Relaxed crystal structures

NdTe3 (Cmcm), relaxed in rev-vdW-DF2:
{"group": "Cmcm", "cell": {"a": 4.407, "b": 26.11, "c": 4.345}, "sites": [["Nd", "4c", 0, 0.1686, 0.25], ["Te", "4c", 0, 0.2947, 0.25], ["Te", "4c", 0, 0.5713, 0.25], ["Te", "4c", 0, 0.9292, 0.25]]}

VSe5 (P-1), no spin, relaxed in r2SCAN+rVV10:
{"group": "P-1", "cell": {"a": 6.751, "b": 6.744, "c": 7.165, "alpha": 103.99, "beta": 103.09, "gamma": 105.24}, "sites": [["V", "2i", 0.8355, 0.0732, 0.0492], ["Se", "2i", 0.2303, 0.2615, 0.2319], ["Se", "2i", 0.0658, -0.0773, 0.2636], ["Se", "2i", 0.7703, 0.4403, 0.1171], ["Se", "2i", 0.5234, 0.8996, 0.1716], ["Se", "2i", 0.7717, 0.2803, 0.3786]]}

VSe5 (P-1), relaxed in r2SCAN+rVV10:
{"group": "P-1", "cell": {"a": 6.872, "b": 6.848, "c": 7.078, "alpha": 103.48, "beta": 103.45, "gamma": 105.95}, "sites": [["V", "2i", 0.8236, 0.0769, 0.0533], ["Se", "2i", 0.2268, 0.2568, 0.2314], ["Se", "2i", 0.0643, -0.075, 0.2636], ["Se", "2i", 0.763, 0.4363, 0.1194], ["Se", "2i", 0.5219, 0.8979, 0.1767], ["Se", "2i", 0.7723, 0.2799, 0.3874]]}

Ta7S12 (Pnnm), relaxed in r2SCAN+rVV10:
{"group": "Pnnm", "cell": {"a": 5.743, "b": 12.365, "c": 9.923}, "sites": [["Ta", "2a", 0, 0, 0], ["Ta", "4g", 0.0006, 0.2534, 0], ["Ta", "8h", 0.0005, 0.2494, 0.3338], ["S", "4g", 0.3346, 0.122, 0], ["S", "4g", 0.336, 0.3767, 0], ["S", "8h", 0.3332, 0.124, 0.3329], ["S", "8h", 0.8325, 0.1218, 0.1677]]}
